Relaxed point defects in Ti4GaC3 (P63/mmc)

Each is one defect in a periodic cell, named by the atoms that it adds and removes. Nearby atoms may have rearranged, and its site needn't be the most stable one. Unless it was free, the lattice is the bulk crystal's, which may come from another functional.

Cu in place of one Ti atom (C42CuGa14Ti55), relaxed in r2SCAN:
112
Lattice="-7.7009 -2.6677 0 6.1608 -5.3354 0 0 0 23.1743" pbc="T T T"
C -3.08 -5.332 -0.002
C -4.618 -2.67 -0.002
C -1.543 -2.669 -0.002
C 0 0 0.021
Ti -1.54 -6.238 1.214
Ti 1.533 -6.224 1.197
Ti -6.173 -3.551 1.214
Ti -3.08 -3.557 1.194
Ti 0.004 -3.55 1.197
Ti 3.084 -3.564 1.197
Ti -1.529 -0.882 1.214
C 0.033 -7.094 2.526
C 1.54 -4.446 2.548
C 4.587 -4.427 2.526
C 0 -1.817 2.526
C -1.542 -4.465 2.551
C -4.635 -4.435 2.551
C -3.063 -1.771 2.551
Ti -3.072 -5.357 3.595
Ti 0.003 -5.37 3.6
Ti 3.109 -5.316 3.6
Ti -4.643 -2.664 3.595
Ti 1.509 -2.653 3.6
Ti -1.525 -2.65 3.595
Cu 0 0 3.593
Ga -1.529 -6.229 5.794
Ga 1.53 -6.231 5.797
Ga -6.17 -3.564 5.794
Ga -3.08 -3.557 5.789
Ga 3.091 -3.563 5.797
Ga -0.001 -3.545 5.797
Ga -1.542 -0.878 5.794
Ti -3.084 -5.339 7.988
Ti 0 -5.334 7.988
Ti 3.079 -5.336 7.988
Ti -4.622 -2.663 7.988
Ti -1.535 -2.669 7.988
Ti 1.541 -2.668 7.988
Ti 0 0 8.003
C 0.002 -7.111 9.049
C -4.62 -4.447 9.046
C -1.54 -4.445 9.046
C 1.54 -4.446 9.045
C 4.617 -4.445 9.049
C -3.081 -1.779 9.046
C 0.001 -1.782 9.049
Ti -1.54 -6.223 10.392
Ti 1.541 -6.225 10.391
Ti -6.159 -3.557 10.392
Ti -3.08 -3.557 10.389
Ti -0.001 -3.557 10.391
Ti 3.081 -3.556 10.391
Ti -1.541 -0.89 10.392
C -3.08 -5.335 11.59
C 0 -5.336 11.591
C 3.081 -5.335 11.591
C -4.621 -2.668 11.59
C -1.54 -2.667 11.59
C 1.54 -2.668 11.591
C 0 0 11.591
Ti 0 -7.114 12.788
Ti -4.62 -4.446 12.788
Ti -1.541 -4.446 12.788
Ti 1.54 -4.446 12.788
Ti 4.62 -4.446 12.788
Ti -3.08 -1.779 12.788
Ti 0 -1.779 12.788
C -1.54 -6.225 14.135
C 1.54 -6.224 14.135
C -6.161 -3.557 14.135
C -3.08 -3.557 14.134
C 0 -3.557 14.135
C 3.08 -3.557 14.135
C -1.54 -0.889 14.135
Ti -3.08 -5.335 15.19
Ti 0 -5.335 15.19
Ti 3.081 -5.336 15.19
Ti -4.62 -2.668 15.19
Ti -1.54 -2.668 15.19
Ti 1.54 -2.667 15.19
Ti 0 0 15.189
Ga 0 -7.114 17.38
Ga -4.619 -4.445 17.379
Ga -1.542 -4.446 17.379
Ga 1.54 -4.446 17.379
Ga 4.621 -4.446 17.38
Ga -3.08 -1.78 17.379
Ga 0 -1.778 17.38
Ti -3.08 -5.336 19.565
Ti -0.001 -5.335 19.564
Ti 3.081 -5.337 19.564
Ti -4.621 -2.667 19.565
Ti -1.54 -2.668 19.565
Ti 1.541 -2.667 19.564
Ti 0 0 19.57
C -1.541 -6.225 20.63
C 1.54 -6.224 20.626
C -6.161 -3.556 20.63
C -3.08 -3.557 20.626
C 0.001 -3.557 20.626
C 3.08 -3.558 20.626
C -1.54 -0.89 20.63
Ti 0 -7.115 21.967
Ti -4.623 -4.444 21.97
Ti -1.541 -4.449 21.97
Ti 1.54 -4.446 21.963
Ti 4.621 -4.445 21.967
Ti -3.077 -1.778 21.97
Ti -0.001 -1.778 21.967
C 0.001 -5.335 23.171
C 3.079 -5.335 23.171
C 1.54 -2.669 23.171

Cu in place of one Ga atom (C42CuGa13Ti56), relaxed in r2SCAN:
112
Lattice="-7.7009 -2.6677 0 6.1608 -5.3354 0 0 0 23.1743" pbc="T T T"
C -3.082 -5.335 -0.002
C 0.001 -5.334 -0.002
C 3.079 -5.336 -0.001
C -4.62 -2.668 -0.001
C -1.54 -2.667 -0.001
C 1.54 -2.668 0
C 0 -0.002 -0.002
Ti -1.54 -6.225 1.187
Ti 1.542 -6.226 1.197
Ti -6.159 -3.559 1.199
Ti -3.08 -3.555 1.197
Ti 0.001 -3.555 1.199
Ti 3.078 -3.557 1.199
Ti -1.542 -0.89 1.197
C 0.006 -7.119 2.532
C -1.539 -4.438 2.532
C 4.613 -4.449 2.532
C -4.621 -4.452 2.556
C 1.535 -4.443 2.556
C -3.08 -1.778 2.553
C 0.005 -1.776 2.556
Ti -1.542 -7.984 3.585
Ti -3.063 -5.343 3.585
Ti -0.015 -5.347 3.585
Ti 3.078 -5.334 3.604
Ti -4.62 -2.671 3.604
Ti -1.538 -2.666 3.604
Ti 1.54 -2.668 3.625
Cu -1.54 -6.225 5.794
Ga 1.43 -6.234 5.794
Ga -0.098 -3.698 5.794
Ga -3.017 -3.647 5.794
Ga 3.251 -3.572 5.794
Ga -6.234 -3.401 5.794
Ga -1.494 -0.789 5.794
Ti -1.542 -7.984 8.002
Ti -3.063 -5.343 8.002
Ti -0.015 -5.347 8.002
Ti 3.078 -5.334 7.983
Ti -4.62 -2.671 7.983
Ti -1.538 -2.666 7.983
Ti 1.54 -2.668 7.962
C -4.621 -4.452 9.031
C 1.535 -4.443 9.031
C -3.08 -1.778 9.035
C 0.005 -1.776 9.031
C 0.006 -7.119 9.056
C -1.539 -4.438 9.056
C 4.613 -4.449 9.056
Ti -1.54 -6.225 10.401
Ti 1.542 -6.226 10.39
Ti -6.159 -3.559 10.388
Ti -3.08 -3.555 10.39
Ti 0.001 -3.555 10.388
Ti 3.078 -3.557 10.388
Ti -1.542 -0.89 10.39
C -3.082 -5.335 11.589
C 0.001 -5.334 11.589
C 3.079 -5.336 11.588
C -4.62 -2.668 11.588
C -1.54 -2.667 11.588
C 1.54 -2.668 11.587
C 0 -0.002 11.589
Ti 0 -7.114 12.789
Ti -4.62 -4.446 12.787
Ti -1.54 -4.446 12.789
Ti 1.54 -4.447 12.787
Ti 4.62 -4.446 12.789
Ti -3.08 -1.778 12.788
Ti 0 -1.778 12.787
C -1.54 -6.225 14.134
C 1.54 -6.225 14.134
C -6.161 -3.557 14.133
C -3.08 -3.557 14.134
C 0 -3.557 14.133
C 3.08 -3.557 14.133
C -1.541 -0.889 14.134
Ti -3.081 -5.336 15.189
Ti 0 -5.335 15.189
Ti 3.08 -5.335 15.189
Ti -4.621 -2.668 15.189
Ti -1.54 -2.668 15.189
Ti 1.54 -2.668 15.188
Ti 0 0 15.189
Ga 0 -7.114 17.381
Ga -4.62 -4.447 17.381
Ga -1.54 -4.446 17.381
Ga 1.539 -4.446 17.381
Ga 4.62 -4.446 17.381
Ga -3.08 -1.778 17.381
Ga 0.001 -1.778 17.381
Ti -3.081 -5.336 19.572
Ti 0 -5.335 19.572
Ti 3.08 -5.335 19.572
Ti -4.621 -2.668 19.572
Ti -1.54 -2.668 19.572
Ti 1.54 -2.668 19.573
Ti 0 0 19.572
C -1.54 -6.225 20.628
C 1.54 -6.225 20.628
C -6.161 -3.557 20.629
C -3.08 -3.557 20.628
C 0 -3.557 20.629
C 3.08 -3.557 20.629
C -1.541 -0.889 20.628
Ti 0 -7.114 21.972
Ti -4.62 -4.446 21.974
Ti -1.54 -4.446 21.972
Ti 1.54 -4.447 21.974
Ti 4.62 -4.446 21.972
Ti -3.08 -1.778 21.974
Ti 0 -1.778 21.974

Cu in place of one C atom (C41CuGa14Ti56), relaxed in r2SCAN:
112
Lattice="-7.7009 -2.6677 0 6.1608 -5.3354 0 0 0 23.1743" pbc="T T T"
C -3.082 -5.338 0
C -0.003 -5.335 0
C 3.081 -5.338 0
C -4.622 -2.665 0
C -1.538 -2.668 0
C 1.542 -2.666 0
Cu 0 0 0
Ti 1.518 -6.231 1.209
Ti -3.08 -3.557 1.22
Ti 3.097 -3.573 1.209
Ti 0.006 -3.534 1.209
Ti -1.539 -6.06 1.322
Ti -6.019 -3.64 1.322
Ti -1.683 -0.971 1.322
C 0.003 -7.111 2.569
C -4.608 -4.455 2.576
C -1.539 -4.431 2.576
C 1.54 -4.446 2.563
C 4.617 -4.445 2.569
C -3.094 -1.785 2.576
C 0.001 -1.782 2.569
Ti 0.023 -5.33 3.645
Ti 3.064 -5.318 3.645
Ti 1.533 -2.691 3.645
Ti 0 0 3.595
Ti -3.096 -5.335 3.662
Ti -4.612 -2.654 3.662
Ti -1.532 -2.682 3.662
Ga -1.531 -6.238 5.811
Ga 1.546 -6.211 5.824
Ga -6.177 -3.558 5.811
Ga -3.08 -3.557 5.824
Ga 0.009 -3.569 5.824
Ga 3.066 -3.559 5.824
Ga -1.533 -0.875 5.811
Ti -3.08 -5.337 7.993
Ti 0 -5.336 7.998
Ti 3.081 -5.335 7.998
Ti -4.622 -2.667 7.993
Ti -1.539 -2.667 7.993
Ti 1.539 -2.667 7.998
Ti 0 0 7.999
C 0.001 -7.114 9.05
C -4.62 -4.446 9.048
C -1.541 -4.446 9.048
C 4.62 -4.445 9.05
C -3.081 -1.779 9.048
C -0.001 -1.779 9.05
C 1.54 -4.446 9.051
Ti -1.541 -6.224 10.392
Ti 1.541 -6.225 10.392
Ti -6.16 -3.557 10.392
Ti -3.08 -3.557 10.39
Ti 0 -3.557 10.392
Ti 3.08 -3.557 10.392
Ti -1.54 -0.89 10.392
C -3.08 -5.335 11.587
C 0 -5.335 11.587
C 3.08 -5.335 11.587
C -4.621 -2.668 11.587
C -1.54 -2.668 11.587
C 1.54 -2.668 11.587
C 0 0 11.587
Ti 0 -7.113 12.782
Ti -4.621 -4.446 12.782
Ti -1.54 -4.446 12.782
Ti 1.54 -4.446 12.785
Ti 4.62 -4.446 12.782
Ti -3.081 -1.778 12.782
Ti 0 -1.779 12.782
C -1.54 -6.224 14.124
C 1.54 -6.224 14.127
C -6.161 -3.558 14.124
C -3.08 -3.557 14.123
C 0 -3.557 14.127
C 3.08 -3.557 14.127
C -1.541 -0.889 14.124
Ti -3.08 -5.336 15.176
Ti -0.001 -5.336 15.181
Ti 3.082 -5.336 15.181
Ti -4.621 -2.668 15.176
Ti -1.54 -2.667 15.176
Ti 1.54 -2.666 15.181
Ti 0 0 15.175
Ga -0.007 -7.128 17.363
Ga -4.606 -4.445 17.35
Ga -1.549 -4.434 17.35
Ga 1.54 -4.446 17.351
Ga 4.637 -4.445 17.363
Ga -3.086 -1.792 17.35
Ga -0.009 -1.765 17.363
Ti -3.073 -5.312 19.529
Ti -0.008 -5.322 19.512
Ti 3.072 -5.349 19.512
Ti -4.604 -2.685 19.529
Ti -1.564 -2.673 19.529
Ti 1.556 -2.668 19.512
Ti 0 0 19.58
C -1.541 -6.221 20.605
C 1.554 -6.218 20.599
C -6.157 -3.558 20.605
C -3.08 -3.557 20.611
C -0.001 -3.572 20.599
C 3.068 -3.549 20.599
C -1.543 -0.892 20.605
Ti 0.143 -7.032 21.852
Ti 4.478 -4.363 21.852
Ti -0.001 -1.943 21.852
Ti -1.546 -4.469 21.966
Ti -4.637 -4.43 21.966
Ti 1.54 -4.446 21.954
Ti -3.058 -1.772 21.966
